Relaxed structures: Pnma BaBr2(001) on P63/mmc WSe2(0001)

2 cells of BaBr2(001) on 9 of WSe2(0001), with [110] along [11-20]; the film is strained by +4.0% and +0.2% in the plane and −1.5% along its normal. The learned potential PET-MAD placed the film on the substrate, for up to three pairs of terminations. DFT then relaxed up to 6 Å on each side of the interface, with the rest of the substrate held and the rest of the film rigid, and the same atoms of each slab alone.

The interface (16 Ba, 32 Br, 72 Se and 36 W atoms), relaxed in r2SCAN+rVV10:
156
Lattice="9.8979 0 0 -4.949 8.5719 0 0 0 57.6" pbc="T T F"
Se 1.656 0.946 6.879
Se 4.955 0.946 6.879
Se 8.255 0.946 6.879
Se 0.006 3.803 6.879
Se 3.306 3.803 6.879
Se 6.605 3.803 6.879
Se -1.643 6.66 6.879
Se 1.656 6.66 6.879
Se 4.955 6.66 6.879
W 0.004 1.898 8.542
W 3.303 1.898 8.542
W 6.602 1.898 8.542
W -1.646 4.755 8.542
W 1.653 4.755 8.542
W 4.953 4.755 8.542
W -3.296 7.613 8.542
W 0.004 7.613 8.542
W 3.303 7.613 8.542
Se 1.654 0.945 10.203
Se 4.953 0.945 10.203
Se 8.252 0.945 10.203
Se 0.004 3.802 10.203
Se 3.303 3.802 10.203
Se 6.603 3.802 10.203
Se -1.646 6.66 10.203
Se 1.653 6.66 10.203
Se 4.953 6.66 10.203
Se 0 1.905 13.519
Se 3.299 1.905 13.519
Se 6.599 1.905 13.519
Se -1.65 4.762 13.519
Se 1.65 4.762 13.519
Se 4.949 4.762 13.519
Se -3.299 7.619 13.519
Se 0 7.619 13.519
Se 3.299 7.619 13.519
W 1.65 0.952 15.185
W 4.949 0.952 15.185
W 8.248 0.952 15.185
W 0 3.81 15.185
W 3.299 3.81 15.185
W 6.599 3.81 15.185
W -1.65 6.667 15.185
W 1.65 6.667 15.185
W 4.949 6.667 15.185
Se 0 1.905 16.851
Se 3.299 1.905 16.851
Se 6.599 1.905 16.851
Se -1.65 4.762 16.851
Se 1.65 4.762 16.851
Se 4.949 4.762 16.851
Se -3.299 7.619 16.851
Se 0 7.619 16.851
Se 3.299 7.619 16.851
Se 1.65 0.952 20.061
Se 4.949 0.952 20.061
Se 8.248 0.952 20.061
Se 0 3.81 20.061
Se 3.299 3.81 20.061
Se 6.599 3.81 20.061
Se -1.65 6.667 20.061
Se 1.65 6.667 20.061
Se 4.949 6.667 20.061
W 0 1.905 21.727
W 3.299 1.905 21.727
W 6.599 1.905 21.727
W -1.65 4.762 21.727
W 1.65 4.762 21.727
W 4.949 4.762 21.727
W -3.299 7.619 21.727
W 0 7.619 21.727
W 3.299 7.619 21.727
Se 1.65 0.952 23.393
Se 4.949 0.952 23.393
Se 8.248 0.952 23.393
Se 0 3.81 23.393
Se 3.299 3.81 23.393
Se 6.599 3.81 23.393
Se -1.65 6.667 23.393
Se 1.65 6.667 23.393
Se 4.949 6.667 23.393
Se 0.007 1.884 26.669
Se 3.309 1.895 26.69
Se 6.595 1.893 26.687
Se -1.658 4.761 26.664
Se 1.667 4.759 26.667
Se 4.956 4.753 26.683
Se -3.292 7.61 26.683
Se 0.005 7.621 26.686
Se 3.311 7.609 26.69
W 8.25 0.95 28.345
W 0 3.806 28.306
W 6.605 3.799 28.347
W -1.641 6.659 28.346
W 1.649 6.66 28.343
W 1.659 0.942 28.352
W 4.951 0.946 28.366
W 3.309 3.8 28.352
W 4.967 6.652 28.357
Se 0.002 1.921 29.987
Se 3.297 1.902 30.033
Se 6.607 1.9 30.027
Se -1.633 4.748 30
Se 1.632 4.746 29.985
Se 4.965 4.747 30.021
Se -3.281 7.606 30.02
Se 0.005 7.606 30.026
Se 3.306 7.61 30.009
Br 0.619 0.49 33.066
Br 3.148 4.857 33.072
Ba 0.137 3.684 33.411
Br 4.622 1.094 33.516
Br -2.808 5.383 33.487
Ba 2.549 8.003 33.549
Br 7.86 2.138 35.128
Br 0.384 6.339 35.129
Ba 5.043 3.722 35.504
Ba -2.396 7.992 35.501
Br 1.718 2.768 36.121
Br 4.165 7.071 36.189
Br 5.479 0.596 37.651
Br -1.944 4.882 37.651
Ba 8.777 1.546 38.147
Ba 1.354 5.832 38.147
Br 4.25 4.161 38.63
Br -3.173 8.447 38.63
Br 0.958 3.189 39.981
Br 3.433 7.475 39.981
Ba 3.857 1.517 40.459
Ba 6.331 5.803 40.459
Br 7.153 2.469 40.956
Br -0.27 6.755 40.956
Br 0.97 0.325 42.541
Br 3.445 4.611 42.541
Ba 0.146 3.657 43.04
Ba 2.62 7.943 43.04
Br 4.672 1.042 43.518
Br -2.752 5.327 43.518
Br 7.964 2.014 44.868
Br 0.54 6.3 44.868
Ba 5.067 3.684 45.35
Ba -2.357 7.97 45.35
Br 1.77 2.732 45.845
Br 4.244 7.019 45.845
Br 5.458 0.598 47.394
Br -1.966 4.884 47.394
Ba 8.725 1.566 48.077
Ba 1.301 5.852 48.077
Br 4.137 4.221 48.351
Br -3.287 8.507 48.351
Ba 3.837 1.534 49.997
Br 0.95 3.201 49.996
Ba 6.311 5.82 49.997
Br 3.425 7.487 49.996
Br 6.75 2.712 50.717
Br -0.673 6.997 50.717

The strained slab of Pnma BaBr2(001) alone (16 Ba and 32 Br atoms), relaxed in r2SCAN+rVV10:
48
Lattice="9.8979 0 0 -4.949 8.5719 0 0 0 32" pbc="T T F"
Br 0.554 0.57 7.035
Br 3.02 4.857 7.02
Br 4.652 1.064 7.762
Ba 0.119 3.681 7.764
Br -2.775 5.349 7.763
Ba 2.592 7.963 7.764
Br 7.837 2.082 9.409
Br 0.413 6.369 9.41
Ba 5.006 3.715 9.685
Ba -2.424 8.007 9.682
Br 1.736 2.744 10.361
Br 4.208 7.031 10.362
Br 5.473 0.594 11.915
Br -1.951 4.88 11.915
Ba 8.771 1.544 12.411
Ba 1.347 5.83 12.411
Br 4.244 4.16 12.894
Br -3.18 8.446 12.894
Br 0.951 3.188 14.244
Br 3.426 7.474 14.244
Ba 3.85 1.515 14.722
Ba 6.325 5.801 14.722
Br 7.146 2.467 15.219
Br -0.277 6.753 15.219
Br 0.964 0.323 16.804
Br 3.438 4.609 16.804
Ba 0.139 3.655 17.303
Ba 2.613 7.941 17.303
Br 4.665 1.04 17.781
Br -2.758 5.326 17.781
Br 7.957 2.012 19.131
Br 0.533 6.298 19.131
Ba 5.06 3.683 19.613
Ba -2.363 7.968 19.613
Br 1.763 2.731 20.108
Br 4.238 7.017 20.108
Br 5.451 0.596 21.658
Br -1.973 4.882 21.658
Ba 8.718 1.564 22.34
Ba 1.294 5.85 22.34
Br 4.13 4.219 22.614
Br -3.293 8.505 22.614
Ba 3.83 1.532 24.26
Br 0.943 3.199 24.259
Ba 6.304 5.818 24.26
Br 3.418 7.485 24.259
Br 6.743 2.71 24.98
Br -0.68 6.996 24.98
